Relaxed structures from a DFT study of interstitial Cu at the stacking fault (4,1) on (0001) in SiC (P63mc); 4H polytype

They can include metastable forms, forms that only their symmetry keeps from distorting, and reference structures, such as a clean host or a free molecule. Many lattices were held, and may come from another functional. Learned potentials proposed many of the starting structures, and made any amorphous part.

A periodic cell with the fault and a point defect at one site (108 C, 1 Cu and 108 Si atoms, charge +1), relaxed in r2SCAN:
217
Lattice="9.2277 -5.3276 0 0 10.6552 0 0 0 22.6585" pbc="T T T"
C 0.003 0.003 1.812
C 4.618 -2.661 1.889
C 7.674 -2.642 1.875
C 3.106 0.01 1.875
C 6.155 0.003 1.887
C 7.687 2.64 1.875
C 1.562 2.686 1.875
C 4.618 2.667 1.889
C 0.004 5.33 1.889
C 3.08 5.331 1.887
C 6.13 5.338 1.875
C 1.549 7.969 1.875
Si 1.623 -0.932 2.441
Si 0.004 1.874 2.441
Si 7.612 4.395 2.441
Si 6.151 -3.546 2.512
Si 4.632 -0.888 2.516
Si 7.689 -0.871 2.516
Si 3.085 1.782 2.511
Si 6.146 1.768 2.516
Si 4.603 4.439 2.516
Si 1.546 4.457 2.516
Si 0.004 7.101 2.511
Si 3.09 7.096 2.516
Cu 0.003 0.004 3.785
C 6.131 -3.534 4.402
C 1.608 -0.923 4.433
C 4.624 -0.883 4.405
C 7.69 -0.88 4.405
C 3.105 1.794 4.402
C 6.154 1.773 4.405
C 0.004 1.856 4.433
C 1.546 4.447 4.405
C 4.612 4.444 4.405
C 7.628 4.404 4.433
C 0.004 7.078 4.402
C 3.082 7.101 4.405
Si 6.155 -1.761 5.045
Si 4.629 0.887 5.045
Si 7.685 0.884 5.045
Si 3.082 3.567 5.045
Si 1.552 6.212 5.045
Si 4.607 6.214 5.045
Si 7.61 -4.388 5.113
Si 3.112 -1.791 5.054
Si 1.627 0.94 5.113
Si 6.124 3.536 5.054
Si 0.004 3.593 5.055
Si 0.004 8.785 5.112
C 3.088 -1.777 6.94
C 6.157 -1.772 6.936
C 4.618 0.89 6.936
C 7.693 0.892 6.936
C 0.004 3.564 6.94
C 3.079 3.555 6.936
C 6.149 3.55 6.94
C 1.543 6.219 6.936
C 4.619 6.217 6.936
C 7.688 -4.433 6.965
C 1.549 0.895 6.965
C 0.004 8.875 6.965
Si 6.144 -3.542 7.582
Si 1.553 -0.891 7.575
Si 4.621 -0.885 7.57
Si 7.693 -0.883 7.57
Si 0.004 1.791 7.575
Si 3.092 1.786 7.582
Si 6.155 1.776 7.57
Si 1.544 4.445 7.57
Si 4.616 4.443 7.57
Si 7.684 4.437 7.575
Si 0.004 7.093 7.582
Si 3.082 7.104 7.57
C 6.153 -3.547 9.456
C 1.544 -0.887 9.452
C 4.619 -0.885 9.45
C 7.693 -0.885 9.45
C 0.004 1.78 9.452
C 3.084 1.78 9.456
C 6.156 1.778 9.45
C 1.543 4.442 9.45
C 4.617 4.443 9.45
C 7.692 4.441 9.452
C 0.004 7.102 9.456
C 3.08 7.105 9.45
Si 4.615 -2.66 10.083
Si 7.693 -2.66 10.081
Si 0.004 0.002 10.078
Si 3.082 0.002 10.081
Si 6.156 0.002 10.081
Si 1.543 2.668 10.081
Si 4.621 2.668 10.083
Si 7.693 2.664 10.081
Si 0.004 5.327 10.082
Si 3.08 5.33 10.081
Si 6.154 5.33 10.081
Si 1.543 7.992 10.081
C 4.617 -2.661 11.963
C 7.694 -2.662 11.962
C 0.004 0.002 11.96
C 3.08 0.002 11.962
C 6.156 0.002 11.962
C 1.542 2.666 11.962
C 4.619 2.666 11.963
C 7.694 2.665 11.962
C 0.004 5.328 11.963
C 3.08 5.329 11.962
C 6.156 5.33 11.962
C 1.542 7.993 11.962
Si 7.694 -4.438 12.587
Si 3.08 -1.774 12.589
Si 6.156 -1.774 12.588
Si 1.542 0.89 12.587
Si 4.618 0.89 12.588
Si 7.694 0.889 12.588
Si 0.004 3.553 12.589
Si 3.08 3.554 12.588
Si 6.156 3.554 12.589
Si 1.542 6.217 12.588
Si 4.618 6.217 12.588
Si 0.004 8.881 12.587
C 7.694 -4.439 14.472
C 3.079 -1.775 14.472
C 6.155 -1.775 14.472
C 1.541 0.889 14.471
C 4.617 0.889 14.472
C 7.693 0.889 14.472
C 0.004 3.553 14.472
C 3.079 3.553 14.472
C 6.156 3.553 14.472
C 1.541 6.217 14.472
C 4.617 6.217 14.472
C 0.003 8.881 14.471
Si 6.155 -3.551 15.1
Si 1.541 -0.887 15.1
Si 4.617 -0.887 15.1
Si 7.693 -0.887 15.1
Si 0.004 1.777 15.1
Si 3.079 1.777 15.1
Si 6.155 1.777 15.1
Si 1.542 4.441 15.1
Si 4.617 4.441 15.1
Si 7.693 4.441 15.1
Si 0.003 7.105 15.099
Si 3.079 7.105 15.1
C 6.155 -3.551 16.991
C 1.541 -0.887 16.992
C 4.617 -0.887 16.991
C 7.693 -0.886 16.991
C 0.003 1.777 16.991
C 3.079 1.777 16.991
C 6.154 1.777 16.991
C 1.541 4.441 16.991
C 4.616 4.441 16.991
C 7.693 4.441 16.991
C 0.003 7.105 16.991
C 3.079 7.104 16.991
Si 7.693 -4.439 17.615
Si 3.08 -1.775 17.615
Si 6.155 -1.775 17.615
Si 1.541 0.889 17.615
Si 4.617 0.889 17.615
Si 7.693 0.889 17.615
Si 0.003 3.554 17.614
Si 3.078 3.553 17.615
Si 6.154 3.552 17.614
Si 1.541 6.217 17.615
Si 4.617 6.216 17.615
Si 0.003 8.881 17.615
C 7.693 -4.438 19.51
C 3.081 -1.775 19.508
C 6.156 -1.774 19.509
C 1.541 0.89 19.51
C 4.616 0.888 19.509
C 7.692 0.89 19.509
C 0.003 3.556 19.508
C 3.078 3.554 19.509
C 6.152 3.552 19.508
C 1.542 6.218 19.509
C 4.617 6.216 19.509
C 0.003 8.881 19.51
Si 6.154 -3.55 20.125
Si 1.544 -0.888 20.122
Si 4.619 -0.888 20.126
Si 7.693 -0.884 20.126
Si 0.003 1.781 20.122
Si 3.08 1.778 20.125
Si 6.153 1.776 20.126
Si 1.541 4.444 20.126
Si 4.615 4.44 20.126
Si 7.689 4.439 20.122
Si 0.003 7.104 20.125
Si 3.081 7.104 20.126
C 6.152 -3.548 22.016
C 1.546 -0.888 22.014
C 4.62 -0.887 22.018
C 7.693 -0.883 22.018
C 0.004 1.784 22.014
C 3.082 1.78 22.016
C 6.153 1.776 22.018
C 1.542 4.445 22.018
C 4.614 4.441 22.018
C 7.688 4.439 22.014
C 0.003 7.103 22.016
C 3.082 7.104 22.018
Si 4.616 -2.661 22.646
Si 7.686 -2.656 22.632
Si 0.003 0.002 22.606
Si 3.088 0.006 22.632
Si 6.156 0.002 22.646
Si 1.548 2.672 22.632
Si 4.619 2.667 22.646
Si 7.692 2.657 22.632
Si 0.004 5.328 22.646
Si 3.079 5.33 22.646
Si 6.147 5.333 22.632
Si 1.543 7.985 22.632

A periodic cell with the fault and a point defect at one site (108 C, 1 Cu and 108 Si atoms, charge +1), relaxed in r2SCAN:
217
Lattice="9.2277 -5.3276 0 0 10.6552 0 0 0 22.6585" pbc="T T T"
Si 7.657 -2.645 0.024
Si 6.162 0.005 0.015
Si 9.218 0.007 0.015
Si 4.645 2.683 0.024
Si 7.688 2.652 0.015
Si 3.085 5.335 0.015
Si 6.141 5.332 0.015
Si 1.538 7.955 0.024
Si 4.615 7.98 0.015
Si 3.16 -0.048 0.082
Si 1.537 2.762 0.082
Si 9.143 5.279 0.082
C 7.681 -2.659 1.91
C 3.082 -0.004 1.935
C 6.151 0.001 1.906
C 9.226 -0.001 1.906
C 1.538 2.671 1.935
C 4.621 2.668 1.91
C 7.69 2.663 1.906
C 3.077 5.327 1.906
C 6.152 5.329 1.906
C 9.221 5.324 1.935
C 1.538 7.982 1.909
C 4.612 7.991 1.906
Si 9.217 -3.545 2.545
Si 7.688 -0.885 2.54
Si 3.086 1.782 2.545
Si 6.154 1.776 2.54
Si 9.226 1.774 2.54
Si 4.615 4.442 2.54
Si 3.077 7.101 2.54
Si 6.149 7.103 2.54
Si 1.538 9.755 2.545
Si 4.625 -0.895 2.551
Si 7.677 4.433 2.551
Si 1.538 4.454 2.551
C 9.226 -3.551 4.42
C 4.617 -0.89 4.425
C 7.689 -0.887 4.419
C 3.077 1.777 4.42
C 6.152 1.775 4.419
C 9.227 1.775 4.419
C 1.538 4.444 4.425
C 4.613 4.44 4.419
C 7.686 4.438 4.425
C 3.076 7.103 4.419
C 6.151 7.103 4.419
C 1.538 9.765 4.421
Si 6.154 -1.777 5.056
Si 9.227 -1.774 5.055
Si 1.538 0.888 5.052
Si 4.615 0.888 5.055
Si 7.689 0.888 5.055
Si 3.076 3.553 5.055
Si 6.149 3.55 5.056
Si 9.226 3.55 5.055
Si 1.538 6.219 5.056
Si 4.613 6.215 5.055
Si 7.687 6.215 5.055
Si 3.077 8.878 5.055
C 7.689 -4.44 6.941
C 3.076 -1.776 6.941
C 6.153 -1.776 6.942
C 1.538 0.888 6.939
C 4.614 0.888 6.941
C 7.689 0.888 6.941
C 0 3.552 6.941
C 3.076 3.552 6.941
C 6.15 3.551 6.942
C 1.538 6.217 6.942
C 4.614 6.216 6.941
C -0.001 8.879 6.941
Si 6.151 -3.552 7.566
Si 1.538 -0.888 7.565
Si 4.614 -0.888 7.566
Si 7.69 -0.888 7.566
Si 0 1.776 7.565
Si 3.076 1.776 7.565
Si 6.151 1.776 7.566
Si 1.538 4.44 7.566
Si 4.613 4.44 7.566
Si 7.689 4.439 7.565
Si -0.001 7.104 7.566
Si 3.076 7.104 7.566
C 6.152 -3.552 9.449
C 1.538 -0.888 9.449
C 4.614 -0.888 9.449
C 7.69 -0.888 9.449
C 0 1.776 9.449
C 3.076 1.776 9.449
C 6.151 1.776 9.449
C 1.538 4.44 9.449
C 4.613 4.44 9.449
C 7.689 4.44 9.449
C 0 7.104 9.449
C 3.076 7.104 9.449
Si 4.614 -2.664 10.073
Si 7.69 -2.664 10.073
Si 0 0 10.073
Si 3.076 0 10.073
Si 6.152 0 10.073
Si 1.538 2.664 10.073
Si 4.613 2.664 10.073
Si 7.689 2.664 10.073
Si 0 5.328 10.073
Si 3.076 5.328 10.073
Si 6.151 5.328 10.073
Si 1.538 7.992 10.073
C 4.614 -2.664 11.96
C 7.69 -2.664 11.96
C 0 0 11.96
C 3.076 0 11.96
C 6.152 0 11.96
C 1.538 2.664 11.96
C 4.614 2.664 11.96
C 7.689 2.664 11.96
C 0 5.328 11.96
C 3.076 5.328 11.96
C 6.152 5.328 11.96
C 1.538 7.992 11.96
Si 7.689 -4.439 12.58
Si 3.076 -1.776 12.58
Si 6.152 -1.776 12.58
Si 1.538 0.888 12.58
Si 4.614 0.888 12.58
Si 7.69 0.888 12.58
Si 0 3.553 12.58
Si 3.076 3.553 12.58
Si 6.152 3.552 12.58
Si 1.538 6.216 12.58
Si 4.614 6.216 12.58
Si 0 8.879 12.58
C 7.688 -4.439 14.469
C 3.077 -1.777 14.469
C 6.152 -1.775 14.469
C 1.538 0.888 14.471
C 4.616 0.888 14.469
C 7.69 0.889 14.469
C -0.001 3.554 14.469
C 3.077 3.554 14.469
C 6.152 3.552 14.469
C 1.538 6.216 14.469
C 4.614 6.216 14.469
C -0.001 8.879 14.469
Si 6.15 -3.55 15.093
Si 9.225 -3.549 15.089
Si 4.615 -0.888 15.091
Si 7.688 -0.886 15.093
Si 3.079 1.778 15.089
Si 6.154 1.777 15.093
Si 1.538 4.442 15.091
Si 4.616 4.441 15.093
Si 7.689 4.439 15.091
Si 0 7.102 15.093
Si 3.076 7.102 15.093
Si 1.538 9.764 15.089
C 6.149 -3.55 16.989
C 9.223 -3.548 16.986
C 4.617 -0.889 16.988
C 7.687 -0.885 16.989
C 3.081 1.779 16.986
C 6.155 1.778 16.989
C 1.538 4.444 16.987
C 4.617 4.442 16.989
C 7.687 4.438 16.987
C 0 7.101 16.989
C 3.077 7.101 16.989
C 1.538 9.762 16.986
Si 3.083 -1.781 17.601
Si 6.154 -1.776 17.616
Si 9.227 -1.767 17.601
Si 1.538 0.889 17.576
Si 4.622 0.885 17.601
Si 7.69 0.889 17.616
Si 9.221 3.547 17.601
Si 3.077 3.561 17.601
Si 6.15 3.551 17.616
Si 1.538 6.218 17.616
Si 4.614 6.216 17.616
Si 7.682 6.213 17.601
C 1.538 0.888 19.439
C 6.152 -1.776 19.517
C 9.221 -1.749 19.502
C 4.64 0.881 19.502
C 7.69 0.888 19.515
C 9.208 3.533 19.502
C 3.083 3.578 19.502
C 6.151 3.552 19.517
C 1.538 6.216 19.517
C 4.614 6.216 19.515
C 7.664 6.209 19.502
C 3.095 8.861 19.502
Si 9.146 -3.504 20.069
Si 4.619 -0.89 20.139
Si 7.68 -0.877 20.144
Si 3.158 1.824 20.069
Si 6.166 1.78 20.144
Si 9.223 1.762 20.144
Si 1.538 4.446 20.139
Si 7.685 4.437 20.14
Si 4.624 4.451 20.144
Si 3.08 7.09 20.144
Si 6.137 7.107 20.144
Si 1.538 9.673 20.069
Cu 1.537 0.889 21.413
C 4.638 -0.902 22.03
C 7.688 -0.882 22.033
C 6.157 1.775 22.033
C 9.223 1.772 22.033
C 4.615 4.445 22.033
C 7.665 4.426 22.03
C 1.538 4.469 22.03
C 3.08 7.1 22.033
C 6.146 7.102 22.033
C 9.161 -3.513 22.061
C 3.141 1.814 22.061
C 1.538 9.691 22.061

A periodic cell with the fault and a point defect at one site (108 C, 1 Cu and 108 Si atoms, charge +1), relaxed in r2SCAN:
217
Lattice="9.2277 -5.3276 0 0 10.6552 0 0 0 22.6585" pbc="T T T"
Si 4.615 -2.664 0.014
Si 7.691 -2.664 0.013
Si 0.001 -0.001 0.013
Si 3.077 0 0.013
Si 6.153 -0.001 0.015
Si 1.54 2.663 0.013
Si 4.615 2.663 0.014
Si 7.691 2.663 0.013
Si 0.001 5.327 0.014
Si 3.077 5.327 0.015
Si 6.153 5.327 0.013
Si 1.539 7.99 0.013
C 4.615 -2.665 1.902
C 7.691 -2.665 1.902
C 0.001 -0.001 1.902
C 3.077 -0.001 1.902
C 6.153 -0.001 1.903
C 1.539 2.663 1.902
C 4.614 2.663 1.902
C 7.69 2.663 1.902
C 0.001 5.327 1.902
C 3.077 5.327 1.903
C 6.153 5.327 1.902
C 1.539 7.99 1.902
Si 6.153 -3.553 2.523
Si 1.539 -0.889 2.523
Si 4.615 -0.889 2.524
Si 7.691 -0.889 2.524
Si 0.001 1.775 2.523
Si 3.077 1.775 2.523
Si 6.152 1.775 2.523
Si 1.539 4.439 2.524
Si 4.615 4.439 2.523
Si 7.69 4.439 2.523
Si 0.001 7.103 2.523
Si 3.077 7.103 2.524
C 6.153 -3.553 4.409
C 1.539 -0.889 4.409
C 4.615 -0.889 4.409
C 7.691 -0.888 4.409
C 0.001 1.775 4.409
C 3.077 1.775 4.409
C 6.152 1.775 4.409
C 1.539 4.439 4.409
C 4.614 4.439 4.409
C 7.69 4.438 4.409
C 0.001 7.102 4.409
C 3.077 7.102 4.409
Si 7.69 -4.441 5.034
Si 3.078 -1.778 5.034
Si 6.153 -1.777 5.035
Si 1.539 0.887 5.034
Si 4.614 0.886 5.035
Si 7.69 0.888 5.035
Si 0.001 3.552 5.034
Si 3.076 3.551 5.035
Si 6.151 3.55 5.034
Si 1.539 6.215 5.035
Si 4.615 6.214 5.035
Si 0.001 8.878 5.034
C 7.69 -4.44 6.928
C 3.079 -1.778 6.927
C 6.154 -1.777 6.929
C 1.539 0.887 6.928
C 4.613 0.886 6.929
C 7.69 0.889 6.929
C 6.15 3.55 6.927
C 0.001 3.554 6.927
C 3.075 3.551 6.929
C 1.539 6.216 6.929
C 4.616 6.214 6.929
C 0.001 8.878 6.928
Si 6.153 -3.553 7.546
Si 1.542 -0.891 7.539
Si 4.617 -0.89 7.545
Si 7.691 -0.886 7.545
Si 0.001 1.779 7.539
Si 3.076 1.775 7.545
Si 6.15 1.774 7.545
Si 1.538 4.442 7.545
Si 4.612 4.437 7.545
Si 7.687 4.437 7.539
Si 0.001 7.103 7.546
Si 3.079 7.102 7.545
C 6.153 -3.552 9.44
C 1.544 -0.891 9.43
C 4.619 -0.891 9.437
C 7.691 -0.883 9.437
C 0.001 1.781 9.43
C 3.076 1.775 9.44
C 6.148 1.774 9.437
C 1.538 4.445 9.437
C 4.61 4.437 9.437
C 7.685 4.437 9.43
C 0.001 7.104 9.44
C 3.081 7.101 9.437
Si 7.69 -2.655 10.047
Si 0.001 0 10.018
Si 3.084 -0.004 10.047
Si 1.539 2.672 10.047
Si 7.683 2.659 10.047
Si 6.145 5.324 10.047
Si 1.546 7.987 10.047
Si 4.616 -2.665 10.062
Si 6.152 0 10.061
Si 4.613 2.663 10.062
Si 0.001 5.329 10.062
Si 3.076 5.327 10.061
C 7.684 -2.636 11.944
C 0.001 0 11.872
C 3.103 -0.008 11.944
C 7.67 2.645 11.944
C 1.545 2.691 11.944
C 6.126 5.32 11.944
C 1.559 7.973 11.944
C 4.615 -2.664 11.958
C 6.152 0 11.956
C 4.614 2.664 11.958
C 0 5.328 11.958
C 3.076 5.328 11.956
Si 7.606 -4.39 12.511
Si 1.623 0.937 12.511
Si 0.001 8.782 12.511
Si 3.082 -1.779 12.583
Si 6.142 -1.764 12.586
Si 4.629 0.892 12.586
Si 7.686 0.874 12.586
Si 6.147 3.549 12.583
Si 0.001 3.558 12.583
Si 3.087 3.563 12.586
Si 1.543 6.202 12.586
Si 4.6 6.219 12.586
Cu -0.001 0.002 13.834
C 7.627 -4.402 14.508
C 3.1 -1.789 14.474
C 6.151 -1.77 14.477
C 1.602 0.925 14.507
C 4.62 0.887 14.477
C 7.687 0.885 14.477
C 6.129 3.539 14.474
C 0.001 3.58 14.474
C 3.078 3.558 14.477
C 1.543 6.213 14.477
C 4.609 6.215 14.477
C 0.001 8.808 14.507
Si 6.121 -3.533 15.125
Si 4.625 -0.883 15.116
Si 7.681 -0.88 15.116
Si 3.108 1.794 15.125
Si 6.151 1.765 15.116
Si 1.548 4.447 15.116
Si 4.604 4.445 15.116
Si 0.001 7.068 15.125
Si 3.078 7.093 15.116
Si 1.621 -0.934 15.184
Si 0.001 1.872 15.184
Si 7.609 4.393 15.184
C 6.146 -3.547 17.01
C 1.545 -0.891 17.036
C 4.615 -0.886 17.006
C 7.69 -0.888 17.007
C 0.001 1.783 17.036
C 3.084 1.78 17.01
C 6.154 1.776 17.006
C 1.54 4.439 17.007
C 4.615 4.441 17.006
C 7.685 4.437 17.036
C 0.001 7.096 17.01
C 3.076 7.104 17.007
Si 6.152 -1.773 17.646
Si 4.618 0.888 17.646
Si 7.689 0.886 17.646
Si 3.078 3.555 17.646
Si 1.541 6.214 17.646
Si 4.612 6.215 17.646
Si 7.681 -4.433 17.652
Si 3.089 -1.782 17.657
Si 1.549 0.894 17.652
Si 6.141 3.546 17.658
Si 0.001 3.566 17.658
Si 0.001 8.868 17.652
C 7.69 -4.439 19.533
C 3.081 -1.778 19.537
C 6.154 -1.775 19.532
C 1.541 0.889 19.533
C 4.615 0.887 19.531
C 7.69 0.888 19.532
C 6.149 3.55 19.537
C 0.001 3.556 19.537
C 3.076 3.553 19.531
C 1.54 6.216 19.532
C 4.615 6.215 19.532
C 0.001 8.878 19.533
Si 6.152 -3.551 20.16
Si 1.54 -0.889 20.16
Si 4.617 -0.888 20.162
Si 7.69 -0.886 20.162
Si 0.001 1.777 20.161
Si 3.079 1.777 20.16
Si 6.152 1.774 20.162
Si 1.54 4.441 20.162
Si 4.613 4.44 20.162
Si 7.69 4.439 20.161
Si 0.001 7.102 20.16
Si 3.078 7.101 20.162
C 6.153 -3.552 22.04
C 1.539 -0.889 22.04
C 4.615 -0.888 22.042
C 7.691 -0.888 22.042
C 0.001 1.775 22.04
C 3.077 1.776 22.04
C 6.153 1.775 22.042
C 1.54 4.439 22.042
C 4.615 4.439 22.042
C 7.691 4.439 22.04
C 0.001 7.103 22.04
C 3.077 7.102 22.042

A periodic cell with the fault and a point defect at one site (108 C, 1 Cu and 108 Si atoms, charge +1), relaxed in r2SCAN:
217
Lattice="9.2277 -5.3276 0 0 10.6552 0 0 0 22.6585" pbc="T T T"
Si 7.683 -2.66 -0.002
Si 6.165 -0.001 0.002
Si 9.221 0.013 0.002
Si 4.62 2.667 -0.002
Si 7.681 2.652 0.002
Si 3.081 5.34 0.002
Si 6.138 5.326 0.001
Si 1.537 7.984 -0.002
Si 4.621 7.98 0.002
Cu 1.538 0.889 1.293
C 7.662 -2.648 1.898
C 3.14 -0.037 1.922
C 6.157 0 1.898
C 9.225 0.005 1.898
C 1.538 2.739 1.922
C 4.641 2.68 1.898
C 7.687 2.658 1.898
C 3.079 5.332 1.899
C 6.147 5.327 1.898
C 9.163 5.291 1.922
C 1.538 7.96 1.898
C 4.616 7.986 1.898
Si 4.647 -0.907 2.542
Si 7.689 -0.876 2.532
Si 6.163 1.77 2.531
Si 9.218 1.769 2.532
Si 7.657 4.42 2.542
Si 1.538 4.479 2.543
Si 4.615 4.452 2.532
Si 3.086 7.097 2.532
Si 6.141 7.097 2.531
Si 9.139 -3.5 2.598
Si 3.164 1.828 2.598
Si 1.538 9.665 2.598
C 9.221 -3.548 4.444
C 4.62 -0.892 4.422
C 7.692 -0.888 4.416
C 3.084 1.78 4.444
C 6.153 1.773 4.416
C 1.539 4.446 4.423
C 4.613 4.44 4.416
C 7.684 4.435 4.422
C -0.001 7.103 4.416
C 3.078 7.103 4.416
C 6.152 7.101 4.416
C 1.539 9.758 4.444
Si 3.088 -1.784 5.066
Si 6.158 -1.78 5.057
Si 1.539 0.888 5.059
Si 4.626 0.881 5.066
Si 7.69 0.887 5.055
Si 6.147 3.548 5.058
Si 9.217 3.544 5.066
Si 0 3.564 5.066
Si 3.077 3.564 5.066
Si 1.539 6.221 5.058
Si 4.615 6.215 5.055
Si 7.679 6.209 5.066
C 3.08 -1.778 6.948
C 6.155 -1.778 6.944
C 1.539 0.887 6.941
C 4.617 0.886 6.948
C 7.691 0.887 6.942
C 6.151 3.55 6.944
C 9.226 3.55 6.948
C 0.002 3.554 6.948
C 3.076 3.554 6.948
C 1.539 6.217 6.944
C 4.615 6.215 6.942
C 7.688 6.213 6.948
Si 6.151 -3.552 7.573
Si 1.539 -0.89 7.571
Si 4.618 -0.89 7.575
Si 7.69 -0.888 7.573
Si 0 1.776 7.571
Si 3.078 1.776 7.571
Si 6.154 1.775 7.573
Si 1.539 4.442 7.575
Si 4.615 4.44 7.573
Si 7.688 4.438 7.575
Si 0 7.102 7.573
Si 3.078 7.102 7.573
C 6.152 -3.552 9.454
C 1.539 -0.888 9.452
C 4.615 -0.889 9.455
C 7.69 -0.888 9.454
C 0.001 1.776 9.452
C 3.077 1.776 9.452
C 6.153 1.776 9.454
C 1.539 4.44 9.455
C 4.615 4.44 9.454
C 7.69 4.439 9.455
C 0.001 7.103 9.454
C 3.077 7.103 9.454
Si 4.615 -2.664 10.081
Si 7.691 -2.664 10.08
Si 0.001 0 10.079
Si 3.077 0 10.079
Si 6.153 0 10.081
Si 1.539 2.664 10.079
Si 4.615 2.664 10.08
Si 7.691 2.664 10.081
Si 0.001 5.328 10.081
Si 3.077 5.328 10.081
Si 6.153 5.328 10.081
Si 1.539 7.991 10.08
C 4.614 -2.663 11.965
C 7.691 -2.663 11.964
C 0.001 0.001 11.964
C 3.076 0.001 11.964
C 6.152 0.001 11.965
C 1.539 2.664 11.963
C 4.614 2.664 11.964
C 7.69 2.664 11.965
C 0.001 5.328 11.965
C 3.077 5.328 11.965
C 6.152 5.328 11.965
C 1.539 7.992 11.964
Si 7.691 -4.439 12.587
Si 3.077 -1.775 12.587
Si 6.153 -1.775 12.587
Si 1.538 0.889 12.588
Si 4.614 0.888 12.587
Si 7.69 0.889 12.587
Si 0.001 3.552 12.587
Si 3.076 3.552 12.587
Si 6.152 3.552 12.587
Si 1.539 6.216 12.587
Si 4.615 6.216 12.587
Si 0 8.88 12.587
C 7.69 -4.439 14.473
C 3.076 -1.774 14.473
C 6.152 -1.775 14.473
C 1.538 0.889 14.474
C 4.614 0.889 14.474
C 7.69 0.889 14.473
C 0 3.553 14.473
C 3.076 3.553 14.474
C 6.151 3.553 14.473
C 1.538 6.217 14.473
C 4.614 6.217 14.473
C 0 8.881 14.473
Si 6.151 -3.551 15.098
Si 1.538 -0.887 15.099
Si 4.614 -0.887 15.099
Si 7.69 -0.886 15.099
Si 0 1.777 15.099
Si 3.076 1.777 15.099
Si 6.152 1.777 15.099
Si 1.538 4.442 15.099
Si 4.613 4.442 15.099
Si 7.689 4.441 15.099
Si -0.001 7.105 15.099
Si 3.076 7.105 15.098
C 6.151 -3.552 16.992
C 9.227 -3.551 16.994
C 1.537 -0.888 16.994
C 4.615 -0.888 16.993
C 7.69 -0.886 16.992
C 3.076 1.777 16.994
C 6.152 1.776 16.992
C 9.226 1.777 16.992
C 1.537 4.442 16.993
C 4.613 4.442 16.992
C 7.687 4.44 16.993
C 3.077 7.104 16.992
Si 3.077 -1.776 17.614
Si 6.155 -1.777 17.613
Si 1.537 0.889 17.614
Si 4.615 0.888 17.614
Si 7.689 0.889 17.618
Si -0.001 3.555 17.614
Si 3.076 3.555 17.614
Si 6.148 3.551 17.613
Si 9.226 3.551 17.614
Si 1.537 6.221 17.613
Si 4.613 6.217 17.618
Si 7.687 6.216 17.614
C 3.08 -1.776 19.511
C 6.16 -1.781 19.508
C 1.537 0.888 19.512
C 4.616 0.884 19.511
C 7.689 0.888 19.516
C 6.143 3.547 19.509
C 0.001 3.556 19.511
C 3.074 3.556 19.511
C 9.223 3.551 19.511
C 1.537 6.226 19.509
C 4.613 6.216 19.516
C 7.687 6.212 19.511
Si 9.224 -3.55 20.117
Si 4.626 -0.895 20.114
Si 7.692 -0.887 20.134
Si 3.079 1.778 20.117
Si 6.15 1.774 20.133
Si 9.225 1.778 20.134
Si 4.611 4.441 20.134
Si 7.677 4.433 20.114
Si 1.537 4.454 20.114
Si 3.077 7.105 20.134
Si 6.152 7.101 20.133
Si 1.537 9.763 20.117
C 9.216 -3.545 22.012
C 4.653 -0.911 22.004
C 7.696 -0.887 22.029
C 3.087 1.783 22.012
C 6.149 1.77 22.028
C 9.224 1.781 22.029
C 4.607 4.44 22.029
C 7.65 4.417 22.004
C 1.538 4.485 22.004
C 3.079 7.109 22.029
C 6.154 7.098 22.028
C 1.538 9.754 22.013
Si 3.145 -0.04 22.593
Si 1.538 2.745 22.593
Si 9.158 5.288 22.593
